Relaxed surfaces of HfO2Sc (P-3m1)

Miller indices refer to the conventional cell with roughly a = 3.3 Å, c = 10.6 Å. A slab's termination, or an adsorbate's site, needn't be the most stable one. Unless it was free, the lattice is the bulk crystal's, which may come from another functional.

A (0001) slab (2 Hf, 4 O and 2 Sc atoms), relaxed in r2SCAN:
8
Lattice="3.2777 0 0 -1.6388 2.8385 0 0 0 24.2272" pbc="T T F"
O 0 1.892 7.436
Sc 1.639 0.946 8.137
O 0 0 9.542
Hf 0 1.892 10.946
Hf 1.639 0.946 13.281
O 0 0 14.686
Sc 0 1.892 16.09
O 1.639 0.946 16.791

A (10-10) slab (8 Hf, 16 O and 8 Sc atoms), relaxed in r2SCAN:
32
Lattice="3.2777 0 0 0 10.9541 0 0 0 26.3541" pbc="T T F"
O 0 8.913 7.894
Sc 1.639 4.275 8.027
O 1.639 6.206 8.379
Hf 1.639 9.987 8.565
O 0 3.648 8.942
Sc 0 7.221 9.067
Hf 0 1.461 9.625
O 1.639 8.54 10.21
O 1.639 2.614 10.732
O 0 6.258 10.928
Sc 0 4.064 11.162
Hf 0 9.892 11.307
Sc 1.639 6.82 12.102
O 1.639 4.688 12.259
Hf 1.639 1.246 12.361
O 0 8.294 12.934
O 0 2.66 13.421
Hf 1.639 9.708 13.993
O 1.639 6.266 14.095
Sc 1.639 4.134 14.253
Hf 0 1.062 15.047
Sc 0 6.89 15.193
O 0 4.696 15.426
O 1.639 8.34 15.623
O 1.639 2.414 16.144
Hf 0 9.493 16.73
Sc 0 3.733 17.287
O 0 7.306 17.412
Hf 1.639 0.967 17.789
O 1.639 4.748 17.976
Sc 1.639 6.679 18.327
O 0 2.041 18.46

A (01-11) slab (8 Hf, 16 O and 8 Sc atoms), relaxed in r2SCAN with the first 12 atoms held:
32
Lattice="3.2777 0 0 -1.6388 11.3159 0 0 0 26.0211" pbc="T T F"
Hf 0 1.603 11.143
O 1.639 3.199 11.706
O 0 7.087 11.676
Sc 0 4.803 12.268
Sc 1.639 7.937 12.434
O 1.639 5.653 13.026
O 0 9.54 12.996
Hf 1.639 11.137 13.559
Hf 1.639 2.315 13.89
O 1.639 7.799 14.424
O 0 3.911 14.454
Sc 1.639 5.515 15.016
O 0 8.398 8.064
Hf 1.639 9.586 8.383
Hf 1.639 0.91 8.556
O 1.639 5.967 8.737
O 0 2.516 8.963
Sc 1.639 4.018 9.468
Sc 0 6.83 9.49
O 0 4.841 10.301
O 1.639 8.971 10.396
Hf 0 10.46 10.935
Sc 0 8.574 15.236
O 1.639 10.197 15.689
O 0 6.416 15.821
Hf 1.639 0.513 16.361
Hf 0 3.138 16.51
O 1.639 4.483 17.003
Sc 0 6.612 17.818
Sc 1.639 9.399 17.885
O 0 10.562 18.022
O 1.639 7.415 18.593

A (01-12) slab (10 Hf, 20 O and 10 Sc atoms), relaxed in r2SCAN:
40
Lattice="3.2777 0 0 0 12.3378 0 0 0 26.7154" pbc="T T F"
O 1.639 6.125 7.036
Sc 0 6.673 7.852
O 0 2.219 8.345
Hf 1.639 0.651 8.423
O 1.639 9.114 8.479
Sc 1.639 3.66 8.637
Hf 0 10.423 8.727
O 0 4.889 8.935
O 0 7.292 9.845
Sc 1.639 8.243 10.519
Hf 0 1.931 10.743
O 1.639 3.626 10.819
O 0 10.067 10.825
Sc 0 5.298 10.946
Hf 1.639 11.789 11.162
O 1.639 6.29 11.567
O 1.639 8.646 12.515
Hf 1.639 3.214 13.12
Sc 0 9.634 13.145
O 0 4.939 13.349
O 1.639 11.317 13.366
Hf 0 0.704 13.595
Sc 1.639 6.623 13.571
O 0 7.61 14.2
O 0 9.966 15.149
Hf 0 4.467 15.553
Sc 1.639 10.958 15.769
O 0 0.293 15.896
O 1.639 6.189 15.89
Hf 1.639 1.987 15.973
Sc 0 8.013 16.197
O 1.639 8.964 16.87
O 1.639 11.367 17.781
Hf 1.639 5.833 17.989
Sc 0 0.258 18.079
O 0 7.142 18.237
Hf 0 3.268 18.293
O 1.639 1.699 18.371
Sc 1.639 9.584 18.863
O 0 10.131 19.68

A (01-13) slab (10 Hf, 20 O and 10 Sc atoms), relaxed in r2SCAN with the first 16 atoms held:
40
Lattice="3.2777 0 0 -1.6388 13.8747 0 0 0 25.1154" pbc="T T F"
O 1.639 9.071 10.534
Hf 0 13.535 10.659
O 1.639 11.846 10.773
Sc 0 10.151 10.892
Sc 1.639 7.208 11.982
O 0 5.513 12.101
Hf 1.639 3.824 12.216
O 0 8.288 12.341
O 0 10.813 12.775
Hf 0 1.402 12.9
O 0 13.588 13.014
Sc 1.639 11.893 13.133
Sc 0 8.95 14.223
O 1.639 7.255 14.342
Hf 0 5.566 14.457
O 1.639 10.03 14.582
O 0 4.609 7.544
O 0 1.901 7.623
Sc 1.639 3.422 7.649
Hf 1.639 0.329 7.823
O 0 7.424 8.105
Hf 1.639 11.8 8.539
Sc 1.639 8.396 8.648
O 0 10.221 8.622
Sc 0 5.684 9.241
O 1.639 3.731 9.724
Hf 0 2.105 9.999
O 1.639 6.563 9.989
Hf 1.639 3.121 15.116
O 1.639 12.538 15.126
O 0 1.496 15.391
Sc 0 13.417 15.874
O 0 8.88 16.493
Sc 1.639 10.706 16.467
Hf 1.639 7.301 16.576
O 0 11.677 17.01
Hf 0 4.897 17.292
Sc 0 1.805 17.466
O 1.639 3.325 17.493
O 1.639 0.618 17.571

A (10-11) slab (8 Hf, 16 O and 8 Sc atoms), relaxed in r2SCAN:
32
Lattice="3.2777 0 0 1.6388 11.3159 0 0 0 24.91" pbc="T T F"
Sc 1.639 3.751 7.176
O 1.639 5.599 7.913
Hf 3.278 0.999 8.03
O 3.278 3.253 8.16
O 3.278 8.233 8.17
Sc 3.278 6.364 8.855
Hf 1.639 9.26 8.923
O 1.639 1.684 9.394
Sc 3.278 2.954 10.299
O 1.639 7.419 10.368
O 3.278 5.107 10.501
Hf 3.278 11.265 10.599
O 1.639 3.321 11.41
Sc 1.639 5.478 11.717
Hf 3.278 8.52 11.658
O 3.278 1.126 11.975
O 3.278 6.63 12.935
Sc 1.639 2.278 13.193
Hf 1.639 10.552 13.252
O 1.639 4.435 13.5
Hf 1.639 7.807 14.311
O 3.278 2.649 14.409
O 1.639 0.337 14.542
Sc 3.278 4.802 14.611
O 1.639 6.072 15.515
Hf 3.278 9.812 15.987
Sc 3.278 1.392 16.055
O 3.278 4.502 16.75
O 1.639 10.839 16.74
Hf 3.278 6.757 16.88
O 1.639 2.157 16.997
Sc 1.639 4.005 17.734
